Relaxed point defects in Cd2Sn2Sb3P (C2)

Each is one defect in a periodic cell, named by the atoms that it adds and removes. Nearby atoms may have rearranged, and its site needn't be the most stable one. Unless it was free, the lattice is the bulk crystal's, which may come from another functional.

One interstitial Sb atom (Cd12P6Sb19Sn12, charge -3), relaxed in r2SCAN+rVV10:
49
Lattice="-4.1839 9.6026 -5.6992 4.1839 9.6026 5.6992 5.6079 0 -11.3734" pbc="T T T"
Sn 2.292 11.771 -13.879
Sb 2.828 7.85 -12.855
Sb 2.864 14.352 -12.857
Cd 0.754 9.745 -12.339
Sb 5.263 10.922 -11.399
Cd 4.01 6.381 -10.765
Cd 3.492 13.051 -10.465
Sb 1.455 11.152 -9.98
Sb 4.317 2.811 -9.82
Sb 1.727 4.712 -9.771
Sn 6.269 15.783 -9.262
Sn 6.126 9.69 -8.959
P 4.183 7.98 -8.697
P 4.31 14.38 -8.448
Sn 2.181 9.356 -7.933
Sn 2.24 15.765 -7.863
Sb -0.131 7.947 -7.147
Cd 4.637 6.148 -6.996
Sb -0.007 14.353 -7.014
Sb 7.37 11.271 -6.68
Cd -2.175 9.8 -6.545
Cd 5.119 12.97 -6.431
Sb 2.698 4.475 -5.813
Sb 3.028 11.09 -5.833
Sb 2.873 17.514 -5.706
Cd 0.706 6.326 -5.007
Cd 7.382 9.063 -4.886
Cd 0.989 12.806 -4.879
Sb 5.264 7.38 -4.453
Sb -1.251 11.242 -4.341
Sn 3.415 9.345 -3.634
Sn 3.454 15.74 -3.556
Sn 3.429 3.055 -3.461
P 1.403 7.902 -3.1
P 1.427 1.617 -2.918
P 1.351 14.427 -2.903
P 7.378 10.5 -2.704
Sn -0.551 9.345 -2.407
Sn -0.607 15.912 -2.32
Sn -0.389 3.241 -2.194
Sn 5.799 12.304 -2.046
Sb 3.534 10.906 -1.304
Cd 2.166 6.788 -0.981
Cd 1.487 12.819 -0.918
Sb 0.584 4.716 -0.015
Sb 0.016 17.508 -0.046
Cd 4.994 9.667 0.828
Sb 2.773 14.161 1.229
Sb 2.724 8.135 1.423

One interstitial Sb atom (Cd12P6Sb19Sn12, charge +2, atomic moments summing to 0.5 μB), relaxed in r2SCAN+rVV10:
49
Lattice="-4.1839 9.6026 -5.6992 4.1839 9.6026 5.6992 5.6079 0 -11.3734" pbc="T T T"
Sb 2.837 7.755 -12.852
Cd 1.043 9.933 -12.616
Cd 3.627 12.687 -10.655
Cd 3.669 6.378 -10.452
Sb 0.931 8.054 -10.207
Sb 1.388 11.003 -9.904
Sn 6.282 3.01 -9.307
Sn 6.178 15.691 -9.288
Sn 6.274 9.285 -9.127
P 4.201 1.66 -8.73
P 4.21 14.219 -8.65
P 4.2 7.976 -8.484
Sn 2.272 15.689 -7.962
Sn 2.204 3.012 -7.907
Sn 2.337 9.496 -7.58
Sb -0.083 7.871 -7.28
Sb 6.819 4.599 -7.076
Sb 7.029 11.069 -7.093
Sb 0.034 14.249 -7.079
Cd 4.769 6.404 -6.554
Cd -2.211 9.561 -6.643
Cd 4.99 12.882 -6.64
Sb 2.734 4.671 -5.699
Sb 3.016 11.204 -5.483
Sb 2.49 17.146 -5.476
Cd 0.744 6.531 -4.931
Cd 7.793 9.578 -4.864
Cd 0.708 12.675 -4.867
Sb -1.394 10.946 -4.373
Sb 5.702 7.827 -4.33
Sb 5.499 14.308 -4.274
Sn 3.361 3.021 -3.509
Sn 3.526 9.34 -3.443
Sn 3.039 15.366 -3.25
P 1.46 7.952 -2.936
P 1.399 1.599 -2.803
P 1.061 13.969 -2.696
Sn -0.606 3.033 -2.249
Sn -0.538 9.343 -2.241
Sn -0.741 15.67 -2.177
Sb 4.248 11.033 -1.351
Cd 2.11 6.451 -0.98
Cd 2.063 12.656 -0.751
Sb 0.057 4.705 -0.079
Sb -0.016 17.385 -0.075
Sb 0.042 10.895 0.036
Cd 4.905 9.7 0.987
Sb 2.869 14.313 1.323
Sb 2.872 7.792 1.373

One interstitial Sb atom (Cd12P6Sb19Sn12, charge -2, atomic moments summing to 0.5 μB), relaxed in r2SCAN+rVV10:
49
Lattice="-4.1839 9.6026 -5.6992 4.1839 9.6026 5.6992 5.6079 0 -11.3734" pbc="T T T"
Sn 2.298 11.883 -13.81
Sb 2.805 7.839 -12.816
Sb 2.953 14.399 -12.719
Cd 0.827 9.818 -12.402
Sb 5.269 10.976 -11.427
Cd 3.925 6.341 -10.705
Cd 3.446 12.984 -10.357
Sb 1.412 11.103 -9.96
Sb 4.344 2.749 -9.834
Sb 1.612 4.723 -9.839
Sn 6.257 15.821 -9.271
Sn 6.21 9.508 -9.199
P 4.207 7.986 -8.674
P 4.296 14.428 -8.449
Sn 2.208 9.382 -7.88
Sn 2.248 15.811 -7.844
Sb -0.096 7.972 -7.076
Cd 4.717 6.173 -6.96
Sb 7.08 11.147 -7.039
Sb 0.049 14.301 -7.024
Cd -2.158 9.849 -6.522
Cd 5.018 12.961 -6.467
Sb 2.745 4.491 -5.836
Sb 2.966 11.102 -5.75
Sb 2.943 17.575 -5.722
Cd 0.76 6.316 -4.972
Cd 7.331 9.199 -5.001
Cd 0.925 12.804 -4.816
Sb 5.292 7.425 -4.427
Sb -1.276 11.224 -4.257
Sn 3.418 9.339 -3.587
Sn 3.405 3.049 -3.468
Sn 3.46 15.842 -3.526
P 1.418 7.888 -3.047
P 1.382 1.643 -2.89
P 1.418 14.445 -2.892
P 7.368 10.466 -2.719
Sn -0.562 9.294 -2.356
Sn -0.541 3.185 -2.236
Sn -0.526 15.922 -2.248
Sn 5.843 12.337 -2.089
Sb 3.613 10.91 -1.276
Cd 2.204 6.618 -1.024
Cd 1.579 12.803 -0.937
Sb 0.456 4.663 -0.068
Sb 0.007 17.59 -0.02
Cd 5.042 9.673 0.843
Sb 2.763 14.214 1.197
Sb 2.843 8 1.349

P in place of one Cd atom (Cd11P7Sb18Sn12, charge +3), loosely relaxed in r2SCAN+rVV10:
48
Lattice="-4.1839 9.6026 -5.6992 4.1839 9.6026 5.6992 5.6079 0 -11.3734" pbc="T T T"
Sb 2.798 14.281 -12.756
Sb 2.668 7.894 -12.721
P 0.694 9.555 -12.238
Sb 5.568 4.619 -11.315
Cd 3.662 12.799 -10.577
Cd 3.526 6.381 -10.387
Sb 1.413 10.997 -10.153
Sn 6.333 9.35 -9.163
Sn 6.094 15.783 -9.232
Sn 6.258 2.911 -9.104
P 4.265 7.968 -8.559
P 4.15 14.303 -8.537
P 4.275 1.332 -8.28
Sn 2.186 15.802 -7.972
Sn 2.208 9.314 -7.937
Sn 2.145 2.861 -7.763
Sb -0.011 7.858 -7.088
Sb 0.031 14.209 -7.092
Sb 7.004 11.016 -6.988
Cd 4.831 6.402 -6.62
Cd -2.132 9.614 -6.616
Cd 4.842 12.745 -6.626
Sb 2.761 4.695 -5.721
Sb 2.75 11.059 -5.748
Sb 2.864 17.576 -5.749
Cd 0.718 6.436 -4.787
Cd 0.78 12.838 -4.763
Cd 7.745 9.545 -4.686
Sb 5.543 7.877 -4.349
Sb -1.335 11.057 -4.341
Sb 5.699 14.101 -4.312
Sn 3.367 2.993 -3.574
Sn 3.304 9.355 -3.526
Sn 3.564 15.749 -3.501
P 1.462 14.432 -2.9
P 1.392 1.591 -2.818
P 1.305 7.927 -2.803
Sn -0.641 2.98 -2.158
Sn -0.584 15.776 -2.204
Sn -0.628 9.466 -2.145
Sb 4.054 11.028 -1.381
Cd 2.032 6.323 -0.929
Cd 2.081 12.955 -0.899
Sb 0.119 11.085 0.045
Sb -0.011 17.487 -0.032
Cd 4.908 9.699 0.933
Sb 2.9 7.784 1.327
Sb 2.774 14.324 1.472

Cd in place of one P atom (Cd13P5Sb18Sn12, charge -3), relaxed in r2SCAN+rVV10:
48
Lattice="-4.1839 9.6026 -5.6992 4.1839 9.6026 5.6992 5.6079 0 -11.3734" pbc="T T T"
Cd 0.534 9.49 -12.89
Sb 2.806 7.783 -12.772
Sb 2.82 14.353 -12.735
Sb 5.527 10.989 -11.314
Cd 3.593 6.259 -10.509
Cd 3.453 12.73 -10.501
Sb 1.264 10.947 -10.309
Sn 6.39 3.142 -9.24
Sn 6.271 15.691 -9.208
Cd 4.057 1.793 -9.13
Sn 6.136 9.669 -8.811
P 4.15 7.974 -8.669
P 4.24 14.259 -8.548
Sn 2.117 9.353 -8.063
Sn 1.982 2.976 -7.864
Sn 2.192 15.656 -7.822
Sb -0.086 7.901 -7.061
Sb -0.047 14.19 -7.054
Cd 4.68 6.324 -6.814
Cd -2.066 9.82 -6.626
Cd 5.116 12.805 -6.58
Sb 7.351 11.06 -6.284
Sb 2.961 11.044 -5.922
Sb 2.722 17.564 -5.78
Sb 2.611 4.73 -5.747
Cd 0.971 12.737 -4.85
Cd 0.603 6.423 -4.73
Sb 5.438 7.551 -4.335
Cd 7.867 8.857 -4.34
Sb -1.237 11.143 -4.331
Sb 5.455 14.35 -4.243
Sn 3.411 3.034 -3.62
Sn 3.448 9.433 -3.617
Sn 3.294 15.926 -3.555
P 1.4 1.648 -2.901
P 1.407 8.061 -2.943
P 1.37 14.376 -2.905
Sn -0.639 9.411 -2.207
Sn -0.605 15.838 -2.248
Sn -0.512 3.032 -1.927
Sb 3.927 11.093 -1.397
Cd 2.284 6.712 -0.963
Cd 1.795 12.833 -0.9
Sb 0.23 17.402 -0.061
Sb 0.321 4.931 -0.017
Cd 4.839 9.697 0.879
Sb 2.688 8.044 1.493
Sb 2.819 14.072 1.47

Cd in place of one Sb atom (Cd13P6Sb17Sn12, charge -3), relaxed in r2SCAN+rVV10:
48
Lattice="-4.1839 9.6026 -5.6992 4.1839 9.6026 5.6992 5.6079 0 -11.3734" pbc="T T T"
Sb 2.735 7.928 -12.821
Sb 2.625 14.161 -12.705
Cd 0.503 9.462 -12.057
Sb 5.6 10.987 -11.351
Sb 5.565 17.392 -11.358
Cd 5.21 4.436 -11.219
Cd 4.117 6.886 -10.645
Cd 3.606 12.823 -10.459
Sb 2.285 4.69 -10.269
Sb 1.449 11.086 -9.962
Sn 6.102 2.877 -9.169
Sn 6.281 9.371 -9.113
Sn 6.16 15.698 -9.147
P 4.235 1.326 -8.382
P 4.233 8.035 -8.394
P 4.104 14.328 -8.438
Sn 2.325 2.945 -8.053
Sn 2.195 9.459 -7.794
Sn 2.047 15.767 -7.802
Sb 0.04 7.743 -7.27
Sb 7.091 11.077 -7.099
Cd -2.09 9.475 -6.618
Cd 4.664 6.297 -6.503
Cd 4.98 12.837 -6.497
Sb 2.586 4.555 -5.694
Sb 2.798 11.188 -5.603
Sb 2.795 17.217 -5.503
Cd 0.599 6.499 -4.826
Cd 7.731 9.59 -4.776
Cd 0.614 12.922 -4.837
Sb -1.43 11.058 -4.358
Sb 5.563 7.835 -4.302
Sn 3.364 2.956 -3.477
Sn 3.362 9.389 -3.467
Sn 3.652 15.245 -3.542
P 1.42 1.423 -2.896
P 1.364 7.922 -2.806
P 1.245 14.398 -2.837
Sn -0.631 9.407 -2.267
Sn -0.459 3.008 -2.188
Sn -0.782 15.71 -2.16
Sb 3.827 4.78 -1.362
Sb 4.202 11.147 -1.433
Cd 1.931 12.808 -0.98
Cd 1.398 6.405 -0.67
Cd 4.985 9.558 0.797
Sb 2.759 14.182 1.343
Sb 2.821 7.816 1.36

Sn in place of one Cd atom (Cd23P12Sb36Sn25, charge +2), relaxed in r2SCAN+rVV10:
96
Lattice="-1.3799 9.6026 -11.3859 13.9757 -6.4018 0.0251 -8.3678 -6.4018 -11.3985" pbc="T T T"
P 2.849 -1.718 -19.867
P -4.178 1.544 -19.924
Sn -6.147 3.029 -19.28
Sn 0.784 -0.258 -19.225
Sb -1.446 -1.759 -18.467
Sb -8.323 1.367 -18.495
Cd -3.536 0.025 -17.973
Sn 3.512 -3.263 -17.891
Sb 1.323 -4.936 -17.085
Sb -5.571 -1.739 -17.106
Sb 1.405 1.485 -17.097
Sb -5.525 4.651 -17.062
Cd 6.434 0.025 -16.225
Cd -0.642 3.224 -16.159
Cd -0.711 -3.122 -16.144
Cd -7.611 -0.043 -16.109
Sb 4.236 -8.188 -15.705
Sb -2.75 -4.971 -15.716
Sb -2.739 1.443 -15.701
Sb 4.252 -1.701 -15.631
Sn 2.066 -6.631 -14.867
Sn -4.945 -3.413 -14.907
Sn 1.952 -0.198 -14.903
Sn -4.944 2.955 -14.872
P 7.018 -4.878 -14.193
P -0.01 -1.648 -14.198
P 7.001 1.537 -14.237
P 0.037 4.744 -14.223
Sn 4.996 -9.856 -13.563
Sn -1.995 -6.625 -13.574
Sn -2.025 -0.213 -13.551
Sn 4.993 2.972 -13.594
Sn -1.996 6.15 -13.604
Sn 4.994 -3.493 -13.535
Sb -4.212 -1.771 -12.753
Sb 2.808 1.421 -12.768
Sb -4.201 4.642 -12.756
Sb 2.759 -4.965 -12.726
Cd 0.663 -9.59 -12.319
Cd -6.304 -6.407 -12.336
Cd 0.647 -3.195 -12.265
Cd 7.648 -0.015 -12.315
Cd 0.689 3.193 -12.291
Cd 7.638 -6.438 -12.237
Sb 5.572 -8.185 -11.351
Sb -1.37 -4.967 -11.373
Sb 5.599 -1.736 -11.396
Sb -1.367 1.466 -11.379
Sb 5.598 4.667 -11.405
Sb -1.388 7.871 -11.439
Cd -3.398 -3.199 -10.481
Cd 3.555 -0.007 -10.465
Cd -3.427 3.18 -10.491
Cd 10.543 3.16 -10.46
Cd 3.567 6.419 -10.482
Cd 3.559 -6.411 -10.441
Sb -5.524 -4.967 -10.057
Sb 1.455 -8.196 -10.007
Sb 8.426 -4.963 -9.993
Sb 1.435 -1.753 -10.007
Sb 8.396 1.447 -10.037
Sb 1.451 4.659 -10.006
Sn -0.813 6.153 -9.283
Sn 6.274 -9.849 -9.168
Sn -0.756 -6.654 -9.18
Sn 6.23 -3.415 -9.2
Sn -0.775 -0.232 -9.199
Sn 6.198 2.979 -9.213
P 4.21 -4.833 -8.541
P -2.788 -1.656 -8.543
P 11.191 -1.671 -8.52
P 4.194 1.556 -8.542
Sn 9.181 -6.631 -7.863
Sn 2.185 -3.429 -7.884
Sn 9.175 -0.245 -7.944
Sn 2.17 2.964 -7.884
Sb 6.954 -8.136 -7.059
Sb -0.016 -4.96 -7.067
Sb 6.971 -1.742 -7.053
Sb -0.026 1.432 -7.065
Cd 4.847 -6.372 -6.602
Cd -2.117 -3.186 -6.61
Cd 11.827 -3.229 -6.586
Cd 4.841 0.007 -6.61
Sb 9.791 -4.958 -5.662
Sb 2.802 -1.74 -5.703
Cd 7.759 -3.204 -4.786
Cd 0.768 0.001 -4.786
Sb 5.627 -4.945 -4.326
Sb -1.353 -1.755 -4.328
Sn 10.413 -6.647 -3.473
Sn 3.416 -3.425 -3.517
P 8.391 -1.631 -2.864
P 1.415 1.553 -2.858
Sb 4.172 -1.765 -1.382
Sb 11.149 -4.96 -1.335

Cd in place of one Sn atom (Cd25P12Sb36Sn23, charge -2), relaxed in r2SCAN+rVV10:
96
Lattice="-1.3799 9.6026 -11.3859 13.9757 -6.4018 0.0251 -8.3678 -6.4018 -11.3985" pbc="T T T"
P 2.751 -1.708 -19.889
P -4.137 1.534 -19.925
Sn -6.161 2.994 -19.367
Sn 0.781 -0.314 -19.262
Sb -8.367 1.479 -18.48
Sb -1.462 -1.768 -18.433
Cd 3.444 -3.199 -17.976
Cd -3.554 -0.002 -17.966
Sb 1.42 -4.963 -17.056
Sb -5.601 -1.745 -17.069
Sb 1.434 1.448 -17.125
Sb -5.616 4.673 -17.128
Cd -0.622 -3.211 -16.179
Cd -7.638 0.038 -16.185
Cd 6.364 0.125 -16.18
Cd -0.584 3.199 -16.192
Sb 4.227 -8.136 -15.723
Sb -2.75 -4.959 -15.696
Sb 4.284 -1.728 -15.719
Sb -2.729 1.458 -15.712
Sn 2.003 -6.655 -14.874
Sn -4.96 -3.429 -14.878
Sn 2.052 -0.219 -14.924
Sn -4.942 3.009 -14.939
P 0.034 -1.643 -14.252
P 7.029 -4.819 -14.234
P 7.043 1.57 -14.178
P 0.03 4.755 -14.24
Sn 5.005 -9.749 -13.557
Sn -2.004 -6.644 -13.567
Sn 4.98 -3.434 -13.592
Sn -1.996 -0.242 -13.589
Sn 5.007 2.976 -13.56
Sn -1.975 6.199 -13.572
Sb 2.772 -4.962 -12.76
Sb 2.793 1.442 -12.77
Sb -4.182 4.649 -12.782
Sb -4.208 -1.748 -12.744
Cd 0.695 -9.611 -12.251
Cd 7.602 -6.392 -12.304
Cd 0.679 -3.186 -12.312
Cd 7.644 -0.032 -12.269
Cd 0.681 3.208 -12.293
Cd -6.273 -6.305 -12.244
Sb -1.351 -4.945 -11.4
Sb 5.588 -1.764 -11.382
Sb -1.375 1.459 -11.403
Sb 5.603 4.664 -11.368
Sb -1.366 7.905 -11.392
Sb 5.699 -8.188 -11.347
Cd 3.659 -6.453 -10.539
Cd -3.437 -3.26 -10.473
Cd 3.56 0.002 -10.483
Cd -3.434 3.199 -10.489
Cd 3.562 6.411 -10.473
Cd 10.507 3.194 -10.425
Sb 1.49 -8.165 -9.986
Sb 8.433 -4.97 -9.999
Sb -5.612 -4.878 -9.972
Sb 1.44 -1.758 -10.009
Sb 8.392 1.418 -9.999
Sb 1.431 4.657 -10.006
Sn -0.74 -6.65 -9.215
Sn 6.22 -3.444 -9.188
Sn -0.774 -0.228 -9.206
Sn 6.205 2.968 -9.181
Sn -0.776 6.204 -9.201
Cd 6.112 -9.884 -9.148
P 4.211 -4.887 -8.55
P -2.79 -1.641 -8.562
P 11.184 -1.636 -8.538
P 4.193 1.539 -8.528
Sn 2.204 -3.455 -7.889
Sn 9.16 -0.229 -7.855
Sn 2.187 2.976 -7.877
Sn 9.153 -6.638 -7.839
Sb 6.988 -8.202 -7.123
Sb -0.029 -4.954 -7.077
Sb -0.022 1.446 -7.073
Sb 6.955 -1.768 -7.046
Cd 4.928 -6.442 -6.617
Cd -2.166 -3.2 -6.618
Cd 11.843 -3.174 -6.596
Cd 4.843 -0.001 -6.576
Sb 9.81 -4.918 -5.686
Sb 2.795 -1.755 -5.693
Cd 7.735 -3.226 -4.765
Cd 0.759 0.008 -4.778
Sb 5.611 -4.981 -4.321
Sb -1.367 -1.753 -4.335
Sn 10.423 -6.591 -3.481
Sn 3.437 -3.423 -3.49
P 8.367 -1.69 -2.811
P 1.382 1.559 -2.842
Sb 4.135 -1.738 -1.355
Sb 11.197 -4.939 -1.348

Sn in place of one Sb atom (Cd24P12Sb35Sn25, charge -1), relaxed in r2SCAN+rVV10:
96
Lattice="-1.3799 9.6026 -11.3859 13.9757 -6.4018 0.0251 -8.3678 -6.4018 -11.3985" pbc="T T T"
P 2.848 -1.669 -19.898
P -4.17 1.532 -19.915
Sn 0.825 -0.249 -19.282
Sn -6.185 2.961 -19.285
Sb -1.393 -1.763 -18.447
Sb -8.385 1.433 -18.447
Cd 3.472 -3.215 -17.96
Cd -3.514 -0.01 -17.979
Sb 1.427 -4.958 -17.063
Sb -5.564 -1.751 -17.078
Sb 1.424 1.449 -17.087
Sb -5.57 4.66 -17.108
Cd -0.613 -3.209 -16.169
Cd -7.623 -0.017 -16.167
Cd 6.366 -0.006 -16.159
Cd -0.618 3.198 -16.177
Sb 4.248 -8.195 -15.694
Sb -2.741 -4.956 -15.701
Sb 4.261 -1.773 -15.689
Sb -2.74 1.44 -15.699
Sn 2.055 -6.649 -14.882
Sn -4.963 -3.442 -14.877
Sn 2.049 -0.239 -14.895
Sn -4.954 2.984 -14.912
P 7.026 -4.853 -14.223
P 0.036 -1.655 -14.236
P 7.013 1.527 -14.213
P 0.027 4.744 -14.231
Sn -1.983 -6.642 -13.577
Sn 4.993 -3.459 -13.563
Sn -1.997 -0.261 -13.581
Sn 5.005 2.962 -13.566
Sn -1.989 6.173 -13.575
Sn 5.025 -9.783 -13.501
Sb -4.228 -1.748 -12.755
Sb 2.787 1.436 -12.755
Sb -4.199 4.636 -12.766
Sb 2.767 -4.969 -12.742
Cd 0.701 -9.622 -12.285
Cd -6.314 -6.374 -12.289
Cd 7.617 -6.411 -12.278
Cd 0.661 -3.206 -12.294
Cd 7.658 -0.007 -12.264
Cd 0.668 3.197 -12.284
Sn 5.607 -8.063 -11.377
Sb -1.387 -4.947 -11.384
Sb 5.608 -1.758 -11.378
Sb -1.393 1.453 -11.401
Sb 5.612 4.658 -11.378
Sb -1.377 7.871 -11.389
Cd 3.59 -6.418 -10.471
Cd -3.455 -3.217 -10.486
Cd 3.566 -0.01 -10.472
Cd -3.425 3.203 -10.477
Cd 10.55 3.224 -10.461
Cd 3.567 6.402 -10.472
Sb 1.458 -8.154 -10.012
Sb -5.577 -4.954 -9.987
Sb 8.44 -4.963 -10.007
Sb 1.438 -1.767 -10.008
Sb 8.442 1.441 -9.993
Sb 1.444 4.644 -10.005
Sn 6.182 -9.785 -9.248
Sn -0.772 -6.66 -9.204
Sn 6.22 -3.45 -9.186
Sn -0.779 -0.234 -9.206
Sn 6.226 2.97 -9.186
Sn -0.766 6.184 -9.192
P -2.795 -1.66 -8.552
P 4.198 -4.863 -8.529
P 11.202 -1.651 -8.518
P 4.212 1.539 -8.53
Sn 9.151 -6.65 -7.871
Sn 2.197 -3.435 -7.87
Sn 9.183 -0.236 -7.86
Sn 2.193 2.962 -7.874
Sb 6.965 -8.203 -7.056
Sb -0.024 -4.966 -7.078
Sb 6.966 -1.769 -7.056
Sb -0.03 1.434 -7.068
Cd 4.869 -6.419 -6.601
Cd -2.141 -3.204 -6.611
Cd 11.831 -3.201 -6.574
Cd 4.854 -0.003 -6.581
Sb 9.791 -4.963 -5.687
Sb 2.795 -1.739 -5.682
Cd 7.755 -3.208 -4.772
Cd 0.756 0 -4.785
Sb 5.63 -4.97 -4.315
Sb -1.364 -1.764 -4.33
Sn 10.4 -6.635 -3.476
Sn 3.426 -3.429 -3.494
P 8.402 -1.67 -2.823
P 1.384 1.542 -2.848
Sb 11.186 -4.965 -1.382
Sb 4.16 -1.751 -1.359
